Relaxed crystal structures

Ba3ScRhBi4 (P-4m2), relaxed in r2SCAN:
{"group": "P-4m2", "cell": {"a": 4.648, "c": 14.857}, "sites": [["Ba", "1a", 0, 0, 0], ["Ba", "2g", 0, 0.5, 0.2877], ["Sc", "1d", 0, 0, 0.5], ["Rh", "1c", 0.5, 0.5, 0.5], ["Bi", "2f", 0.5, 0.5, 0.1008], ["Bi", "2g", 0, 0.5, 0.6155]]}

Ba3ScRhBi4 (P21/m), relaxed in r2SCAN:
{"group": "P2_1/m", "cell": {"a": 5.012, "b": 4.849, "c": 26.494, "beta": 90.19}, "sites": [["Ba", "2e", 0.2454, 0.25, 0.0601], ["Ba", "2e", 0.7486, 0.25, 0.3157], ["Ba", "2e", 0.7495, 0.25, 0.804], ["Sc", "2e", 0.7624, 0.25, 0.5608], ["Rh", "2e", 0.3199, 0.25, 0.5003], ["Bi", "2e", 0.2563, 0.25, 0.9192], ["Bi", "2e", 0.7507, 0.25, 0.1689], ["Bi", "2e", 0.7507, 0.25, 0.6718], ["Bi", "2e", 0.7979, 0.25, 0.4471]]}

Ba3ScRhBi4 (Cm), relaxed in r2SCAN:
{"group": "Cm", "cell": {"a": 13.103, "b": 4.755, "c": 81.289, "beta": 89.33}, "sites": [["Rh", "2a", 0.1667, 0, 0], ["Rh", "2a", 0.8083, 0, 0.0005], ["Bi", "2a", 0.6263, 0, 0.9822], ["Sc", "2a", -0.014, 0, 0.0159], ["Sc", "2a", 0.3209, 0, 0.0202], ["Sc", "2a", 0.6477, 0, 0.0196], ["Rh", "2a", 0.1475, 0, 0.0388], ["Rh", "2a", 0.4836, 0, 0.039], ["Rh", "2a", 0.8178, 0, 0.0389], ["Sc", "2a", -0.0189, 0, 0.0588], ["Sc", "2a", 0.3143, 0, 0.0585], ["Sc", "2a", 0.6474, 0, 0.0588], ["Rh", "2a", 0.1468, 0, 0.0788], ["Rh", "2a", 0.4835, 0, 0.0782], ["Rh", "2a", 0.8075, 0, 0.0792], ["Sc", "2a", 0.3153, 0, 0.0971], ["Sc", "2a", 0.6482, 0, 0.1001], ["Bi", "2a", -0.0241, 0, 0.1012], ["Ba", "2a", 0.4676, 0, 0.1384], ["Bi", "2a", 0.1986, 0, 0.1287], ["Ba", "2a", 0.7018, 0, 0.1669], ["Bi", "2a", -0.0229, 0, 0.1702], ["Ba", "2a", 0.4388, 0, 0.2016], ["Bi", "2a", 0.1618, 0, 0.2016], ["Bi", "2a", 0.0085, 0, 0.2331], ["Ba", "2a", 0.721, 0, 0.2351], ["Bi", "2a", 0.394, 0, 0.256], ["Ba", "2a", 0.0662, 0, 0.2775], ["Bi", "2a", 0.7785, 0, 0.2797], ["Ba", "2a", 0.349, 0, 0.3112], ["Bi", "2a", 0.6243, 0, 0.3101], ["Bi", "2a", 0.8078, 0, 0.3446], ["Ba", "2a", 0.0899, 0, 0.3447], ["Bi", "2a", 0.4167, 0, 0.366], ["Ba", "2a", 0.7397, 0, 0.3879], ["Bi", "2a", 0.0294, 0, 0.3903], ["Ba", "2a", 0.4506, 0, 0.4211], ["Bi", "2a", 0.175, 0, 0.4201], ["Bi", "2a", -0.019, 0, 0.4546], ["Ba", "2a", 0.6997, 0, 0.4549], ["Bi", "2a", 0.3701, 0, 0.4761], ["Ba", "2a", 0.0442, 0, 0.4979], ["Bi", "2a", 0.7551, 0, 0.5006], ["Ba", "2a", 0.3293, 0, 0.5318], ["Bi", "2a", 0.6007, 0, 0.5298], ["Ba", "2a", 0.1163, 0, 0.5644], ["Bi", "2a", 0.8449, 0, 0.5664], ["Bi", "2a", 0.6905, 0, 0.5956], ["Ba", "2a", 0.4015, 0, 0.5983], ["Bi", "2a", 0.0754, 0, 0.6201], ["Ba", "2a", 0.7459, 0, 0.6413], ["Bi", "2a", 0.4644, 0, 0.6416], ["Ba", "2a", 0.9959, 0, 0.6751], ["Bi", "2a", 0.2715, 0, 0.676], ["Bi", "2a", 0.4175, 0, 0.706], ["Ba", "2a", 0.7072, 0, 0.7083], ["Bi", "2a", 0.0313, 0, 0.7303], ["Ba", "2a", 0.3578, 0, 0.7513], ["Bi", "2a", 0.6406, 0, 0.7518], ["Ba", "2a", 0.0977, 0, 0.7851], ["Bi", "2a", 0.8215, 0, 0.7857], ["Bi", "2a", 0.6716, 0, 0.8159], ["Ba", "2a", 0.3811, 0, 0.8184], ["Bi", "2a", 0.0541, 0, 0.8401], ["Ba", "2a", 0.7262, 0, 0.8613], ["Bi", "2a", 0.4428, 0, 0.862], ["Ba", "2a", 0.9904, 0, 0.8953], ["Bi", "2a", 0.2658, 0, 0.8952], ["Ba", "2a", 0.7279, 0, 0.9266], ["Bi", "2a", 0.445, 0, 0.928], ["Ba", "2a", 0.9833, 0, 0.96], ["Bi", "2a", 0.3622, 0, 0.9842]]}

Ba3ScRhBi4 (P212121), relaxed in r2SCAN:
{"group": "P2_12_12_1", "cell": {"a": 8.38, "b": 11.097, "c": 13.844}, "sites": [["Ba", "4a", 0.6765, -0.0195, 0.4615], ["Ba", "4a", 0.6882, 0.4979, 0.4535], ["Ba", "4a", 0.4043, 0.2318, 0.3128], ["Sc", "4a", -0.0053, 0.097, 0.2603], ["Rh", "4a", 0.0624, 0.3833, 0.2607], ["Bi", "4a", 0.2766, 0.9181, 0.2969], ["Bi", "4a", 0.3291, 0.5317, 0.3026], ["Bi", "4a", -0.0118, 0.2602, 0.4329], ["Bi", "4a", 0.0174, 0.2685, 0.091]]}

Ba3ScRhBi4 (C2/m), relaxed in r2SCAN:
{"group": "C2/m", "cell": {"a": 30.418, "b": 4.638, "c": 10.433, "beta": 118.94}, "sites": [["Sc", "4i", 0.8164, 0, 0.2198], ["Rh", "4i", 0.7468, 0, 0.9039], ["Bi", "4i", 0.3048, 0, 0.9533], ["Bi", "4i", 0.3101, 0, 0.4055], ["Bi", "4i", 0.924, 0, 0.2908], ["Bi", "4i", 0.9552, 0, 0.8433], ["Ba", "4i", 0.8174, 0, 0.6765], ["Ba", "4i", 0.4381, 0, 0.0687], ["Ba", "4i", 0.4432, 0, 0.5578]]}

Ba3Bi4 (C2/m), no spin, relaxed in r2SCAN:
{"group": "C2/m", "cell": {"a": 13.031, "b": 4.851, "c": 18.34, "beta": 104.06}, "sites": [["Bi", "4i", 0.1014, 0, 0.0718], ["Ba", "4i", 0.3864, 0, 0.079], ["Bi", "4i", 0.7478, 0, 0.176], ["Ba", "4i", 0.1019, 0, 0.2718], ["Bi", "4i", 0.3916, 0, 0.2828], ["Bi", "4i", 0.594, 0, 0.4169], ["Ba", "4i", 0.8677, 0, 0.4272]]}

Ba3ScRhBi4 (I212121), relaxed in r2SCAN:
{"group": "I2_12_12_1", "cell": {"a": 10.832, "b": 10.073, "c": 12.108}, "sites": [["Ba", "4a", 0.3533, 0, 0.25], ["Ba", "4b", 0.25, 0.3858, 0], ["Ba", "4c", 0, 0.25, 0.5135], ["Sc", "4a", 0.9754, 0, 0.25], ["Rh", "4b", 0.25, 0.8473, 0], ["Bi", "8d", 0.0991, 0.0728, 0.0436], ["Bi", "8d", 0.2348, 0.3229, 0.3095]]}

Ba3Rh2Bi4 (I212121), no spin, relaxed in r2SCAN:
{"group": "I2_12_12_1", "cell": {"a": 9.96, "b": 10.717, "c": 11.125}, "sites": [["Ba", "4a", 0.3772, 0, 0.25], ["Ba", "4b", 0.25, 0.3406, 0], ["Ba", "4c", 0, 0.25, 0.3085], ["Rh", "4a", 0.8616, 0, 0.25], ["Rh", "4b", 0.25, 0.8431, 0], ["Bi", "8d", 0.0716, 0.0352, 0.0637], ["Bi", "8d", 0.3279, 0.3487, 0.3621]]}

Ba3ScPtBi4 (Cm), no spin, relaxed in r2SCAN:
{"group": "Cm", "cell": {"a": 13.276, "b": 4.765, "c": 80.672, "beta": 87.65}, "sites": [["Pt", "2a", 0, 0, 0], ["Sc", "2a", 0.3877, 0, -0.0022], ["Pt", "2a", 0.7861, 0, 0.0124], ["Sc", "2a", 0.1675, 0, 0.0179], ["Pt", "2a", 0.5379, 0, 0.0244], ["Sc", "2a", 0.9425, 0, 0.0322], ["Pt", "2a", 0.3272, 0, 0.0377], ["Sc", "2a", 0.7171, 0, 0.0448], ["Pt", "2a", 0.1082, 0, 0.0524], ["Sc", "2a", 0.4941, 0, 0.0588], ["Pt", "2a", 0.8845, 0, 0.0664], ["Sc", "2a", 0.2691, 0, 0.0725], ["Pt", "2a", 0.6638, 0, 0.0781], ["Sc", "2a", 0.0452, 0, 0.0868], ["Pt", "2a", 0.4309, 0, 0.0906], ["Sc", "2a", 0.8193, 0, 0.1006], ["Bi", "2a", 0.1973, 0, 0.1138], ["Ba", "2a", 0.5083, 0, 0.1301], ["Bi", "2a", 0.8067, 0, 0.1396], ["Ba", "2a", 0.2319, 0, 0.1695], ["Bi", "2a", 0.9599, 0, 0.1682], ["Bi", "2a", 0.7993, 0, 0.1999], ["Ba", "2a", 0.5095, 0, 0.2025], ["Bi", "2a", 0.1768, 0, 0.223], ["Ba", "2a", 0.8441, 0, 0.2447], ["Bi", "2a", 0.5577, 0, 0.2471], ["Bi", "2a", 0.3948, 0, 0.2766], ["Ba", "2a", 0.1242, 0, 0.2794], ["Ba", "2a", 0.8984, 0, 0.3113], ["Bi", "2a", 0.6281, 0, 0.3139], ["Bi", "2a", 0.4649, 0, 0.3435], ["Ba", "2a", 0.179, 0, 0.3461], ["Bi", "2a", 0.8486, 0, 0.3672], ["Ba", "2a", 0.5182, 0, 0.3883], ["Bi", "2a", 0.2321, 0, 0.391], ["Bi", "2a", 0.0689, 0, 0.4206], ["Ba", "2a", 0.799, 0, 0.423], ["Ba", "2a", 0.5741, 0, 0.455], ["Bi", "2a", 0.3036, 0, 0.4576], ["Bi", "2a", 0.1416, 0, 0.4871], ["Ba", "2a", 0.8551, 0, 0.4896], ["Bi", "2a", 0.5261, 0, 0.5107], ["Ba", "2a", 0.1895, 0, 0.5322], ["Bi", "2a", 0.9074, 0, 0.5338], ["Bi", "2a", 0.7455, 0, 0.5655], ["Ba", "2a", 0.4633, 0, 0.5671], ["Bi", "2a", 0.1267, 0, 0.5886], ["Ba", "2a", 0.7978, 0, 0.6097], ["Bi", "2a", 0.5114, 0, 0.6122], ["Bi", "2a", 0.3493, 0, 0.6418], ["Ba", "2a", 0.0788, 0, 0.6443], ["Ba", "2a", 0.8539, 0, 0.6764], ["Bi", "2a", 0.5839, 0, 0.6788], ["Bi", "2a", 0.4206, 0, 0.7084], ["Ba", "2a", 0.1346, 0, 0.711], ["Bi", "2a", 0.8045, 0, 0.7321], ["Ba", "2a", 0.4741, 0, 0.7532], ["Bi", "2a", 0.188, 0, 0.7559], ["Bi", "2a", 0.0251, 0, 0.7855], ["Ba", "2a", 0.7546, 0, 0.788], ["Ba", "2a", 0.5292, 0, 0.82], ["Bi", "2a", 0.2589, 0, 0.8227], ["Bi", "2a", 0.0972, 0, 0.852], ["Ba", "2a", 0.8106, 0, 0.8549], ["Bi", "2a", 0.4792, 0, 0.8761], ["Ba", "2a", 0.1492, 0, 0.8969], ["Bi", "2a", 0.8653, 0, 0.8997], ["Bi", "2a", 0.6961, 0, 0.9291], ["Ba", "2a", 0.4202, 0, 0.9334], ["Bi", "2a", -0.1122, 0, 0.97], ["Ba", "2a", 0.1692, 0, 0.9612], ["Bi", "2a", 0.622, 0, 0.9916]]}

Ba3ScPtBi4 (C2/m), no spin, relaxed in r2SCAN:
{"group": "C2/m", "cell": {"a": 33.067, "b": 4.772, "c": 9.726, "beta": 119.02}, "sites": [["Sc", "4i", 0.8026, 0, 0.2268], ["Pt", "4i", 0.7486, 0, 0.9063], ["Bi", "4i", 0.316, 0, 0.997], ["Bi", "4i", 0.3038, 0, 0.431], ["Bi", "4i", 0.8956, 0, 0.2227], ["Bi", "4i", 0.9585, 0, 0.8301], ["Ba", "4i", 0.817, 0, 0.719], ["Ba", "4i", 0.4464, 0, 0.0782], ["Ba", "4i", 0.4175, 0, 0.5165]]}

Ba3ScRhBi4 (C2/m), relaxed in r2SCAN:
{"group": "C2/m", "cell": {"a": 25.435, "b": 4.62, "c": 21.19, "beta": 96.74}, "sites": [["Ba", "4i", 0.0146, 0, 0.3916], ["Ba", "4i", 0.0462, 0, 0.0963], ["Ba", "4i", 0.0774, 0, 0.8244], ["Ba", "4i", 0.133, 0, 0.2751], ["Ba", "4i", 0.1807, 0, 0.0341], ["Ba", "4i", 0.2167, 0, 0.7817], ["Sc", "4i", 0.1489, 0, 0.5971], ["Sc", "4i", 0.2051, 0, 0.4642], ["Rh", "4i", 0.251, 0, 0.5836], ["Rh", "4i", 0.3139, 0, 0.4697], ["Bi", "4i", 0.2695, 0, 0.3455], ["Bi", "4i", 0.3232, 0, 0.0965], ["Bi", "4i", 0.3477, 0, 0.8444], ["Bi", "4i", 0.368, 0, 0.5911], ["Bi", "4i", 0.4015, 0, 0.3054], ["Bi", "4i", 0.4234, 0, 0.4619], ["Bi", "4i", 0.4312, 0, 0.041], ["Bi", "4i", 0.4829, 0, 0.7477]]}

Ba3ScRhBi4 (Amm2), no spin, relaxed in r2SCAN:
{"group": "Amm2", "cell": {"a": 4.623, "b": 4.643, "c": 229.466}, "sites": [["Rh", "2a", 0, 0, 0], ["Rh", "2b", 0.5, 0, 0.4999], ["Rh", "2a", 0, 0, 0.0134], ["Rh", "2b", 0.5, 0, 0.5134], ["Rh", "2a", 0, 0, 0.0271], ["Rh", "2b", 0.5, 0, 0.5271], ["Rh", "2a", 0, 0, 0.041], ["Rh", "2b", 0.5, 0, 0.5412], ["Sc", "2b", 0.5, 0, 0.0064], ["Sc", "2a", 0, 0, 0.5059], ["Sc", "2b", 0.5, 0, 0.0201], ["Sc", "2a", 0, 0, 0.52], ["Sc", "2b", 0.5, 0, 0.0339], ["Sc", "2a", 0, 0, 0.5339], ["Sc", "2b", 0.5, 0, 0.0477], ["Sc", "2a", 0, 0, 0.5478], ["Bi", "2a", 0, 0, 0.0568], ["Ba", "2b", 0.5, 0, 0.5638], ["Bi", "2a", 0, 0, 0.0727], ["Ba", "2b", 0.5, 0, 0.58], ["Bi", "2a", 0, 0, 0.0871], ["Ba", "2b", 0.5, 0, 0.5959], ["Bi", "2b", 0.5, 0, 0.1083], ["Bi", "2a", 0, 0, 0.6083], ["Ba", "2a", 0, 0, 0.1206], ["Bi", "2b", 0.5, 0, 0.6293], ["Ba", "2a", 0, 0, 0.1361], ["Bi", "2b", 0.5, 0, 0.643], ["Ba", "2a", 0, 0, 0.1516], ["Bi", "2b", 0.5, 0, 0.164], ["Bi", "2a", 0, 0, 0.6639], ["Ba", "2b", 0.5, 0, 0.6762], ["Bi", "2a", 0, 0, 0.1848], ["Ba", "2b", 0.5, 0, 0.6917], ["Bi", "2a", 0, 0, 0.1986], ["Ba", "2b", 0.5, 0, 0.7072], ["Bi", "2b", 0.5, 0, 0.2195], ["Bi", "2a", 0, 0, 0.7195], ["Ba", "2a", 0, 0, 0.2318], ["Bi", "2b", 0.5, 0, 0.7404], ["Ba", "2a", 0, 0, 0.2473], ["Bi", "2b", 0.5, 0, 0.7542], ["Ba", "2a", 0, 0, 0.2628], ["Bi", "2b", 0.5, 0, 0.2751], ["Bi", "2a", 0, 0, 0.7751], ["Ba", "2b", 0.5, 0, 0.7874], ["Bi", "2a", 0, 0, 0.296], ["Ba", "2b", 0.5, 0, 0.8029], ["Bi", "2a", 0, 0, 0.3098], ["Ba", "2b", 0.5, 0, 0.8184], ["Bi", "2b", 0.5, 0, 0.3307], ["Bi", "2a", 0, 0, 0.8307], ["Ba", "2a", 0, 0, 0.343], ["Bi", "2b", 0.5, 0, 0.8516], ["Ba", "2a", 0, 0, 0.3585], ["Bi", "2b", 0.5, 0, 0.8654], ["Ba", "2a", 0, 0, 0.374], ["Bi", "2b", 0.5, 0, 0.3863], ["Bi", "2a", 0, 0, 0.8863], ["Ba", "2b", 0.5, 0, 0.8986], ["Bi", "2a", 0, 0, 0.4072], ["Ba", "2b", 0.5, 0, 0.9141], ["Bi", "2a", 0, 0, 0.4209], ["Ba", "2b", 0.5, 0, 0.9297], ["Bi", "2b", 0.5, 0, 0.4419], ["Bi", "2a", 0, 0, 0.9419], ["Ba", "2a", 0, 0, 0.4544], ["Bi", "2b", 0.5, 0, 0.9632], ["Ba", "2a", 0, 0, 0.4704], ["Bi", "2b", 0.5, 0, 0.9776], ["Ba", "2a", 0, 0, 0.4871], ["Bi", "2b", 0.5, 0, 0.9929]]}

Ba3Bi4 (I4/mmm), no spin, relaxed in r2SCAN:
{"group": "I4/mmm", "cell": {"a": 4.689, "c": 25.433}, "sites": [["Ba", "2a", 0, 0, 0], ["Ba", "4e", 0, 0, 0.141], ["Bi", "4e", 0, 0, 0.4384], ["Bi", "4d", 0, 0.5, 0.25]]}
